Relaxed surfaces of Ni7Si (Fm-3m)

Miller indices refer to the conventional cell with roughly a = 6.9 Å. A slab's termination, or an adsorbate's site, needn't be the most stable one. Unless it was free, the lattice is the bulk crystal's, which may come from another functional.

A (111) slab (21 Ni and 3 Si atoms, net moment 7.8 μB), relaxed in PBEsol with the first 8 atoms held:
24
Lattice="4.8957 0 0 -2.4478 4.2398 0 0 0 23.9732" pbc="T T F"
Si 0 0 10.987
Ni 2.448 0 10.987
Ni -1.224 2.12 10.987
Ni 1.224 2.12 10.987
Ni 0 1.413 12.986
Ni 2.448 1.413 12.986
Ni -1.224 3.533 12.986
Ni 1.224 3.533 12.986
Ni 0 1.414 7.001
Si 2.448 1.413 7.036
Ni -1.223 3.533 7.001
Ni 1.223 3.533 7.001
Ni 1.221 0.705 8.996
Ni 3.675 0.705 8.996
Ni 0 2.827 8.98
Ni 2.448 2.83 8.996
Ni 1.223 0.706 14.979
Ni 3.673 0.706 14.979
Si 0 2.827 14.982
Ni 2.448 2.828 14.979
Ni -1.212 2.126 16.936
Ni 1.212 2.126 16.936
Ni 0 4.227 16.936
Ni 0 0 16.964

A (331) slab (49 Ni and 7 Si atoms, net moment 18.6 μB), relaxed in PBEsol with the first 24 atoms held:
56
Lattice="4.8957 0 0 2.4478 10.6699 0 0 0 25.8927" pbc="T T F"
Ni 2.448 4.493 10.961
Si 4.896 4.493 10.961
Ni 3.672 9.828 10.961
Ni 6.12 9.828 10.961
Ni 2.448 1.123 11.755
Ni 4.896 1.123 11.755
Ni 3.672 6.458 11.755
Ni 6.12 6.458 11.755
Ni 1.224 3.089 12.549
Ni 3.672 3.089 12.549
Si 2.448 8.424 12.549
Ni 4.896 8.424 12.549
Ni 2.448 5.054 13.343
Ni 4.896 5.054 13.343
Ni 3.672 10.389 13.343
Ni 6.12 10.389 13.343
Si 2.448 1.685 14.138
Ni 4.896 1.685 14.138
Ni 3.672 7.02 14.138
Ni 6.12 7.02 14.138
Ni 1.224 3.65 14.932
Ni 3.672 3.65 14.932
Ni 2.448 8.985 14.932
Ni 4.896 8.985 14.932
Ni 4.896 0.049 7.125
Ni 2.448 0.057 7.171
Ni 1.233 1.99 7.845
Ni 3.663 1.99 7.845
Ni 2.448 3.942 8.6
Ni 4.896 3.941 8.633
Ni 3.676 9.264 8.604
Ni 6.115 9.264 8.604
Si 2.448 0.553 9.4
Ni 4.896 0.559 9.393
Ni 3.681 5.877 9.392
Ni 6.111 5.877 9.392
Ni 4.896 7.836 10.103
Ni 1.225 2.53 10.18
Ni 3.67 2.53 10.18
Ni 2.448 7.849 10.15
Ni 1.226 0.275 15.704
Ni 3.67 0.275 15.704
Ni 2.448 5.63 15.77
Si 4.896 5.65 15.804
Ni 2.448 2.227 16.455
Ni 4.896 2.245 16.508
Ni 3.67 7.59 16.531
Ni 6.121 7.59 16.531
Ni 1.222 4.215 17.3
Ni 3.674 4.215 17.3
Si 2.448 9.545 17.268
Ni 4.896 9.536 17.299
Ni 1.217 0.8 18.065
Ni 3.679 0.8 18.065
Si 2.448 2.725 18.69
Ni 4.896 2.765 18.816

A (110) slab (35 Ni and 5 Si atoms, net moment 13.3 μB), relaxed in PBEsol with the first 12 atoms held:
40
Lattice="4.8957 0 0 0 6.9235 0 0 0 26.2192" pbc="T T F"
Ni 0 0 11.886
Ni 2.448 0 11.886
Si 0 3.462 11.886
Ni 2.448 3.462 11.886
Ni 1.224 1.731 13.11
Ni 3.672 1.731 13.11
Ni 1.224 5.193 13.11
Ni 3.672 5.193 13.11
Ni 0 0 14.334
Si 2.448 0 14.334
Ni 0 3.462 14.334
Ni 2.448 3.462 14.334
Ni 0 0 7.124
Ni 2.448 0 7.171
Ni 1.229 1.735 8.245
Ni 3.667 1.735 8.245
Ni 1.229 5.188 8.245
Ni 3.667 5.188 8.245
Ni 0 3.462 9.421
Ni 2.448 3.462 9.378
Ni 0 0 9.457
Si 2.448 0 9.466
Ni 1.224 1.744 10.668
Ni 3.672 1.744 10.668
Ni 1.224 5.18 10.668
Ni 3.672 5.18 10.668
Ni 1.222 1.748 15.554
Ni 3.674 1.748 15.554
Ni 1.222 5.176 15.554
Ni 3.674 5.176 15.554
Ni 2.448 0 16.711
Ni 0 0 16.774
Si 0 3.462 16.845
Ni 2.448 3.462 16.829
Ni 1.222 1.745 17.994
Ni 3.674 1.745 17.994
Ni 1.222 5.179 17.994
Ni 3.674 5.179 17.994
Si 2.448 0 19.011
Ni 0 0 19.146

A (100) slab (21 Ni and 3 Si atoms, net moment 8 μB), relaxed in PBEsol with the first 8 atoms held:
24
Lattice="4.8957 0 0 0 4.8957 0 0 0 22.6344" pbc="T T F"
Si 0 0 10.452
Ni 2.448 0 10.452
Ni 0 2.448 10.452
Ni 2.448 2.448 10.452
Ni 1.224 1.224 12.183
Ni 3.672 1.224 12.183
Ni 1.224 3.672 12.183
Ni 3.672 3.672 12.183
Ni 0 0 6.998
Ni 2.448 0 7
Ni 0 2.448 7
Si 2.448 2.448 7.094
Ni 1.215 1.215 8.713
Ni 3.681 1.215 8.713
Ni 1.215 3.681 8.713
Ni 3.681 3.681 8.713
Ni 0 0 13.947
Ni 2.448 0 13.912
Ni 0 2.448 13.912
Si 2.448 2.448 13.918
Ni 1.241 1.241 15.575
Ni 3.655 1.241 15.575
Ni 1.241 3.655 15.575
Ni 3.655 3.655 15.575
